Relaxed structures from a DFT study of C on Si's site next to interstitial H in Si3N4 (P63/m)

They can include metastable forms, forms that only their symmetry keeps from distorting, and reference structures, such as a clean host or a free molecule. Many lattices were held, and may come from another functional. Learned potentials proposed many of the starting structures, and made any amorphous part.

A supercell with the defect (1 C, 1 H, 48 N and 35 Si atoms, charge -1), relaxed in HSE06:
85
Lattice="3.8027 -6.5865 -5.8122 3.8027 6.5865 -5.8122 7.6055 0 5.8122" pbc="T T T"
N 6.224 -1.977 -9.443
N 9.941 -0.186 -9.433
N 6.599 2.157 -9.36
Si 5.39 -1.524 -7.991
Si 10.029 -1.158 -8.014
Si 7.419 2.657 -7.852
Si 7.817 -2.685 -6.543
N 6.231 -1.968 -6.535
N 9.994 -0.216 -6.545
Si 5.195 1.13 -6.513
Si 9.812 1.516 -6.526
N 6.716 1.986 -6.376
N 5.179 -4.59 -5.071
N 3.781 -2.214 -5.071
N 8.621 -2.179 -5.086
N 11.413 -2.197 -5.099
Si 5.371 -1.555 -5.078
Si 13.005 -1.522 -5.094
Si 10.03 -1.165 -5.094
N 5.122 0.156 -5.084
N 12.825 0.206 -5.077
H 7.398 0.52 -5.086
C 7.458 1.61 -5.085
N 8.899 1.935 -5.086
N 4.796 4.444 -5.087
N 7.618 4.521 -5.086
Si 6.267 5.414 -5.086
Si 3.578 -3.927 -5.036
N 6.72 1.987 -3.794
Si 5.194 1.127 -3.651
Si 9.816 1.515 -3.652
N 11.401 2.193 -3.667
Si 6.011 -5.065 -3.619
N 7.609 -4.391 -3.626
N 10.405 -4.385 -3.648
Si 7.81 -2.679 -3.628
N 6.226 -1.967 -3.626
N 2.381 -0.203 -3.627
N 9.99 -0.218 -3.637
Si 12.791 1.154 -3.617
N 3.829 2.197 -3.636
Si 4.021 3.921 -3.648
Si 7.432 2.663 -2.322
N 5.205 -4.59 -2.156
Si 11.2 -3.907 -2.178
N 3.788 -2.21 -2.163
N 8.626 -2.186 -2.176
N 11.404 -2.192 -2.167
Si 5.38 -1.53 -2.155
Si 2.418 -1.153 -2.161
Si 10.022 -1.158 -2.177
N 5.183 0.198 -2.183
N 12.787 0.197 -2.173
N 9.017 1.977 -2.198
N 4.825 4.397 -2.184
N 7.603 4.383 -2.207
Si 9.193 5.066 -2.208
N 6.611 2.192 -0.822
Si 8.984 -5.433 -0.723
N 7.595 -4.392 -0.694
N 10.394 -4.418 -0.71
Si 7.803 -2.667 -0.717
N 6.243 -1.953 -0.725
N 2.327 -0.186 -0.736
N 9.991 -0.204 -0.728
Si 5.208 1.165 -0.741
Si 2.203 1.522 -0.72
Si 9.839 1.526 -0.74
N 3.803 2.193 -0.725
N 11.439 2.198 -0.736
Si 11.625 3.926 -0.718
N 10.026 4.614 -0.741
N 8.631 -2.183 0.729
Si 5.335 -1.509 0.723
Si 10.023 -1.152 0.733
N 5.32 0.264 0.714
N 8.997 1.976 0.713
Si 7.401 2.67 0.674
Si 7.808 -2.668 2.179
N 6.248 -1.949 2.173
Si 5.205 1.168 2.163
Si 9.829 1.527 2.18
N 8.636 -2.202 3.635
N 5.212 0.215 3.628
N 8.99 1.998 3.628

A supercell with the defect (1 C, 1 H, 48 N and 35 Si atoms, charge -1), relaxed in PBEsol:
85
Lattice="3.8027 -6.5865 -5.8122 3.8027 6.5865 -5.8122 7.6055 0 5.8122" pbc="T T T"
N 6.23 -1.986 -9.441
N 9.948 -0.177 -9.437
N 6.586 2.156 -9.355
Si 5.394 -1.536 -7.989
Si 10.037 -1.144 -8.013
Si 7.403 2.661 -7.849
Si 7.831 -2.686 -6.544
N 6.241 -1.973 -6.534
N 9.994 -0.201 -6.545
Si 5.189 1.123 -6.515
Si 9.806 1.533 -6.525
N 6.71 1.985 -6.37
N 5.17 -4.578 -5.072
N 3.781 -2.212 -5.072
N 8.634 -2.178 -5.087
N 11.41 -2.196 -5.096
Si 5.378 -1.566 -5.077
Si 13.009 -1.535 -5.093
Si 10.037 -1.151 -5.093
N 5.113 0.146 -5.086
N 12.82 0.195 -5.077
H 7.399 0.503 -5.087
C 7.452 1.609 -5.085
N 8.885 1.956 -5.087
N 4.803 4.452 -5.087
N 7.61 4.473 -5.084
Si 6.279 5.414 -5.085
Si 3.562 -3.924 -5.033
N 6.712 1.985 -3.8
Si 5.187 1.12 -3.652
Si 9.809 1.533 -3.655
N 11.401 2.196 -3.671
Si 6.005 -5.052 -3.62
N 7.609 -4.392 -3.627
N 10.391 -4.389 -3.649
Si 7.826 -2.681 -3.629
N 6.237 -1.972 -3.625
N 2.381 -0.189 -3.625
N 9.989 -0.201 -3.637
Si 12.781 1.145 -3.617
N 3.829 2.199 -3.635
Si 4.033 3.922 -3.648
Si 7.414 2.666 -2.326
N 5.198 -4.575 -2.159
Si 11.183 -3.904 -2.177
N 3.79 -2.208 -2.168
N 8.639 -2.184 -2.176
N 11.402 -2.19 -2.166
Si 5.387 -1.542 -2.156
Si 2.429 -1.14 -2.161
Si 10.029 -1.143 -2.177
N 5.174 0.186 -2.185
N 12.778 0.187 -2.173
N 9.009 1.995 -2.199
N 4.838 4.398 -2.185
N 7.601 4.385 -2.2
Si 9.197 5.053 -2.207
N 6.598 2.187 -0.824
Si 8.975 -5.444 -0.723
N 7.596 -4.39 -0.693
N 10.381 -4.421 -0.709
Si 7.818 -2.667 -0.718
N 6.25 -1.963 -0.722
N 2.334 -0.178 -0.731
N 9.991 -0.188 -0.728
Si 5.197 1.151 -0.74
Si 2.197 1.533 -0.719
Si 9.833 1.545 -0.741
N 3.802 2.192 -0.724
N 11.44 2.202 -0.739
Si 11.638 3.927 -0.718
N 10.033 4.605 -0.74
N 8.646 -2.18 0.728
Si 5.332 -1.534 0.724
Si 10.032 -1.136 0.733
N 5.31 0.242 0.714
N 8.989 1.991 0.712
Si 7.384 2.672 0.672
Si 7.823 -2.668 2.179
N 6.255 -1.959 2.172
Si 5.195 1.152 2.162
Si 9.823 1.543 2.181
N 8.651 -2.2 3.635
N 5.206 0.203 3.628
N 8.981 2.01 3.629

A supercell with the defect (1 C, 1 H, 48 N and 35 Si atoms, charge -1), relaxed in RPBE:
85
Lattice="3.8027 -6.5865 -5.8122 3.8027 6.5865 -5.8122 7.6055 0 5.8122" pbc="T T T"
N 6.231 -1.98 -9.441
N 9.942 -0.179 -9.437
N 6.592 2.152 -9.356
Si 5.394 -1.532 -7.989
Si 10.034 -1.146 -8.014
Si 7.406 2.659 -7.851
Si 7.829 -2.685 -6.544
N 6.241 -1.967 -6.534
N 9.992 -0.202 -6.545
Si 5.188 1.124 -6.515
Si 9.809 1.531 -6.526
N 6.709 1.985 -6.375
N 5.171 -4.582 -5.072
N 3.779 -2.213 -5.072
N 8.632 -2.175 -5.087
N 11.411 -2.196 -5.097
Si 5.376 -1.564 -5.077
Si 13.01 -1.531 -5.093
Si 10.036 -1.152 -5.093
N 5.107 0.148 -5.086
N 12.825 0.197 -5.078
H 7.408 0.505 -5.086
C 7.456 1.601 -5.085
N 8.893 1.96 -5.087
N 4.802 4.453 -5.087
N 7.61 4.474 -5.085
Si 6.279 5.413 -5.085
Si 3.565 -3.926 -5.034
N 6.711 1.985 -3.796
Si 5.186 1.12 -3.651
Si 9.813 1.532 -3.654
N 11.403 2.197 -3.67
Si 6.006 -5.055 -3.621
N 7.61 -4.392 -3.627
N 10.395 -4.391 -3.648
Si 7.823 -2.679 -3.629
N 6.237 -1.967 -3.626
N 2.375 -0.19 -3.625
N 9.987 -0.202 -3.637
Si 12.785 1.146 -3.617
N 3.827 2.2 -3.634
Si 4.031 3.924 -3.648
Si 7.416 2.664 -2.324
N 5.2 -4.578 -2.159
Si 11.186 -3.906 -2.177
N 3.789 -2.209 -2.167
N 8.635 -2.181 -2.177
N 11.402 -2.19 -2.166
Si 5.386 -1.54 -2.155
Si 2.425 -1.141 -2.16
Si 10.027 -1.143 -2.177
N 5.176 0.188 -2.184
N 12.781 0.189 -2.174
N 9.009 1.991 -2.199
N 4.835 4.4 -2.184
N 7.601 4.384 -2.202
Si 9.197 5.055 -2.207
N 6.601 2.185 -0.823
Si 8.979 -5.443 -0.724
N 7.598 -4.389 -0.695
N 10.386 -4.425 -0.709
Si 7.815 -2.664 -0.718
N 6.25 -1.959 -0.722
N 2.327 -0.18 -0.731
N 9.984 -0.19 -0.728
Si 5.2 1.152 -0.74
Si 2.197 1.53 -0.719
Si 9.832 1.542 -0.741
N 3.802 2.191 -0.723
N 11.439 2.202 -0.738
Si 11.636 3.929 -0.718
N 10.034 4.61 -0.74
N 8.642 -2.177 0.728
Si 5.33 -1.531 0.724
Si 10.029 -1.137 0.733
N 5.318 0.244 0.714
N 8.988 1.986 0.713
Si 7.386 2.671 0.673
Si 7.821 -2.665 2.179
N 6.255 -1.954 2.172
Si 5.199 1.154 2.162
Si 9.822 1.54 2.181
N 8.647 -2.198 3.635
N 5.211 0.204 3.628
N 8.981 2.007 3.629

A supercell with the defect (1 C, 1 H, 48 N and 35 Si atoms, charge -1), relaxed in r2SCAN:
85
Lattice="3.8027 -6.5865 -5.8122 3.8027 6.5865 -5.8122 7.6055 0 5.8122" pbc="T T T"
N 6.226 -1.977 -9.442
N 9.942 -0.185 -9.433
N 6.597 2.157 -9.359
Si 5.39 -1.525 -7.99
Si 10.03 -1.156 -8.013
Si 7.419 2.66 -7.854
Si 7.818 -2.684 -6.546
N 6.231 -1.967 -6.534
N 9.993 -0.213 -6.544
Si 5.194 1.128 -6.513
Si 9.812 1.52 -6.528
N 6.716 1.984 -6.38
N 5.178 -4.589 -5.071
N 3.779 -2.215 -5.071
N 8.623 -2.18 -5.088
N 11.415 -2.196 -5.098
Si 5.369 -1.556 -5.078
Si 13.01 -1.522 -5.093
Si 10.031 -1.164 -5.094
N 5.117 0.155 -5.084
N 12.825 0.206 -5.078
H 7.407 0.515 -5.086
C 7.464 1.603 -5.085
N 8.901 1.944 -5.087
N 4.799 4.442 -5.086
N 7.617 4.51 -5.085
Si 6.27 5.412 -5.085
Si 3.576 -3.929 -5.034
N 6.717 1.986 -3.791
Si 5.191 1.126 -3.651
Si 9.817 1.518 -3.653
N 11.401 2.195 -3.667
Si 6.011 -5.063 -3.62
N 7.61 -4.391 -3.627
N 10.405 -4.385 -3.648
Si 7.811 -2.678 -3.631
N 6.227 -1.966 -3.626
N 2.379 -0.202 -3.624
N 9.988 -0.215 -3.636
Si 12.789 1.155 -3.616
N 3.826 2.197 -3.635
Si 4.023 3.921 -3.648
Si 7.429 2.663 -2.32
N 5.206 -4.586 -2.158
Si 11.197 -3.906 -2.176
N 3.79 -2.208 -2.163
N 8.626 -2.186 -2.178
N 11.402 -2.191 -2.166
Si 5.383 -1.528 -2.155
Si 2.419 -1.152 -2.159
Si 10.019 -1.156 -2.176
N 5.181 0.198 -2.183
N 12.784 0.196 -2.174
N 9.017 1.981 -2.199
N 4.828 4.396 -2.185
N 7.603 4.383 -2.204
Si 9.193 5.064 -2.206
N 6.61 2.191 -0.82
Si 8.983 -5.434 -0.724
N 7.596 -4.39 -0.696
N 10.392 -4.419 -0.709
Si 7.803 -2.664 -0.72
N 6.244 -1.954 -0.724
N 2.327 -0.186 -0.734
N 9.988 -0.203 -0.726
Si 5.207 1.164 -0.74
Si 2.201 1.523 -0.72
Si 9.838 1.527 -0.741
N 3.802 2.193 -0.725
N 11.439 2.198 -0.736
Si 11.629 3.925 -0.717
N 10.03 4.613 -0.74
N 8.631 -2.181 0.728
Si 5.335 -1.514 0.724
Si 10.021 -1.15 0.736
N 5.318 0.26 0.714
N 8.997 1.978 0.712
Si 7.402 2.671 0.674
Si 7.808 -2.665 2.179
N 6.248 -1.95 2.175
Si 5.206 1.165 2.162
Si 9.827 1.528 2.181
N 8.639 -2.203 3.634
N 5.211 0.213 3.627
N 8.988 2.001 3.628
